Relaxed surfaces of SnFBr (Pnma)

Miller indices refer to the conventional cell with roughly a = 6.4 Å, b = 4.3 Å, c = 10.7 Å. A slab's termination, or an adsorbate's site, needn't be the most stable one. Unless it was free, the lattice is the bulk crystal's, which may come from another functional.

A (001) slab (4 Br, 4 F and 4 Sn atoms), relaxed in r2SCAN:
12
Lattice="4.3787 0 0 0 6.3429 0 0 0 22.8797" pbc="T T F"
Br 1.095 0.671 7.127
Sn 3.284 4.483 7.806
F 1.095 3.796 8.385
F 3.284 2.564 8.916
Sn 1.095 1.86 9.504
Br 3.284 5.655 10.189
Br 3.284 2.483 12.691
Sn 1.095 5.032 13.375
F 3.284 5.735 13.964
F 1.095 0.625 14.494
Sn 3.284 1.312 15.074
Br 1.095 3.842 15.753

A (019) slab (36 Br, 36 F and 36 Sn atoms), relaxed in r2SCAN:
108
Lattice="6.3429 0 0 0 40.9339 0 0 0 29.6641" pbc="T T F"
Br 2.49 40.29 6.983
Sn 4.972 1.263 7.214
F 0.469 1.755 8.206
Br 2.478 35.871 8.215
F 5.651 40.435 8.166
Sn 5.058 38.021 8.316
Sn 1.349 0.1 9.309
F 0.58 38.421 9.338
Br 3.725 2.067 9.41
Br 2.501 31.628 9.458
Sn 5.055 33.846 9.533
F 5.699 36.189 9.458
Sn 1.328 36.602 10.496
Br 3.827 38.799 10.54
Br 0.655 7.301 10.591
F 0.607 34.211 10.58
Br 2.507 27.404 10.686
Sn 5.053 29.654 10.749
F 5.723 31.967 10.682
Sn 4.517 9.201 10.9
Br 0.674 2.821 11.748
Sn 1.33 32.324 11.739
F 3.834 7.404 11.777
F 0.617 29.997 11.804
Br 3.853 34.558 11.792
Sn 4.443 4.983 11.869
F 2.671 9.66 11.899
Br 2.506 23.187 11.917
F 5.728 27.749 11.903
Sn 5.045 25.449 11.969
F 2.57 5.349 12.902
Sn 1.786 7.971 12.94
F 3.803 3.129 12.986
F 0.618 25.785 13.027
Sn 1.325 28.084 12.968
Br 3.865 30.344 13.021
Br 0.701 39.501 12.962
Sn 4.489 0.794 13.059
Br 5.753 9.897 13.141
Br 2.506 18.987 13.139
F 5.726 23.538 13.13
Sn 5.034 21.233 13.196
Sn 1.844 3.528 14.039
F 2.565 1.132 14.099
Br 5.69 5.7 14.119
Sn 1.316 23.865 14.195
Br 3.867 26.133 14.247
Br 0.693 35.268 14.186
F 3.795 39.826 14.197
Br 2.504 14.778 14.328
F 0.616 21.574 14.256
Sn 4.479 37.524 14.25
Sn 5.036 16.995 14.417
F 5.727 19.328 14.354
Sn 1.865 40.191 15.247
Br 5.675 1.473 15.336
F 2.555 37.857 15.311
Sn 1.308 19.661 15.414
Br 0.695 31.052 15.417
F 3.787 35.611 15.408
Br 2.518 10.551 15.545
F 0.624 17.36 15.467
Br 3.865 21.917 15.478
Sn 4.488 33.32 15.469
Sn 5.016 12.724 15.625
F 5.737 15.119 15.565
Br 2.581 6.355 16.523
F 2.555 33.648 16.534
Sn 1.863 35.953 16.469
Br 5.678 38.198 16.525
Sn 1.318 15.457 16.605
Br 0.693 26.842 16.643
F 3.79 31.4 16.638
Sn 4.958 8.28 16.724
F 0.631 13.122 16.678
Br 3.872 17.684 16.702
Sn 4.497 29.101 16.696
F 5.742 10.902 16.762
Sn 1.874 31.736 17.695
Br 5.678 33.998 17.748
F 5.843 6.591 17.766
Sn 1.272 11.269 17.795
F 2.556 29.436 17.761
F 0.662 8.847 17.888
Br 3.846 13.431 17.916
Br 0.681 22.628 17.872
Sn 4.501 24.861 17.925
F 3.788 27.188 17.86
Sn 1.346 7.051 18.765
Sn 1.881 27.531 18.915
F 2.551 25.218 18.982
Br 5.678 29.781 18.978
Br 3.826 8.951 19.073
Br 0.656 18.387 19.124
F 3.779 22.974 19.084
Sn 4.499 20.583 19.168
Sn 1.884 23.339 20.131
F 2.528 20.997 20.206
Br 5.672 25.557 20.207
Br 0.553 14.184 20.254
F 3.751 18.764 20.326
Sn 4.521 16.151 20.355
Sn 1.886 19.164 21.349
Br 5.649 21.314 21.449
F 3.64 14.497 21.458
F 2.479 16.75 21.498
Sn 1.8 14.988 22.451
Br 5.661 16.895 22.681

A (012) slab (16 Br, 16 F and 16 Sn atoms), relaxed in r2SCAN:
48
Lattice="6.3429 0 0 0 14.115 0 0 0 28.2007" pbc="T T F"
Br 2.618 9.266 7.242
Sn 4.568 2.74 7.741
F 5.856 10.37 7.997
F 2.729 3.74 8.249
Br 0.712 1.059 8.656
Sn 1.397 11.036 8.818
Br 5.828 4.684 9.036
Sn 5.016 8.655 9.023
F 3.885 1.895 9.549
F 0.7 9.44 10.031
Sn 1.85 3.054 10.101
Br 2.552 6.59 10.597
Br 3.863 10.398 10.716
Sn 4.486 14.066 11.093
F 5.762 7.583 11.408
F 2.6 0.899 11.674
Sn 1.308 8.364 12.191
Br 0.685 12.289 12.216
Br 5.728 1.886 12.452
Sn 5.041 5.822 12.599
F 3.813 13.275 13.062
F 0.637 6.589 13.401
Sn 1.881 0.128 13.629
Br 2.482 3.789 13.989
Br 3.861 7.609 14.212
Sn 4.462 11.27 14.572
F 5.706 4.809 14.8
F 2.53 12.238 15.139
Sn 1.302 5.576 15.601
Br 0.615 9.512 15.748
Sn 5.035 3.034 16.01
Br 5.658 13.224 15.985
F 3.743 10.5 16.527
F 0.581 3.815 16.792
Sn 1.857 11.447 17.108
Br 2.48 1.001 17.484
Br 3.791 4.808 17.603
Sn 4.492 8.344 18.1
F 5.643 1.959 18.17
F 2.458 9.504 18.652
Sn 1.327 2.744 19.178
Br 0.515 6.715 19.165
Sn 4.946 0.363 19.382
Br 5.631 10.339 19.544
F 3.614 7.658 19.952
F 0.487 1.028 20.204
Sn 1.775 8.658 20.46
Br 3.725 2.132 20.959
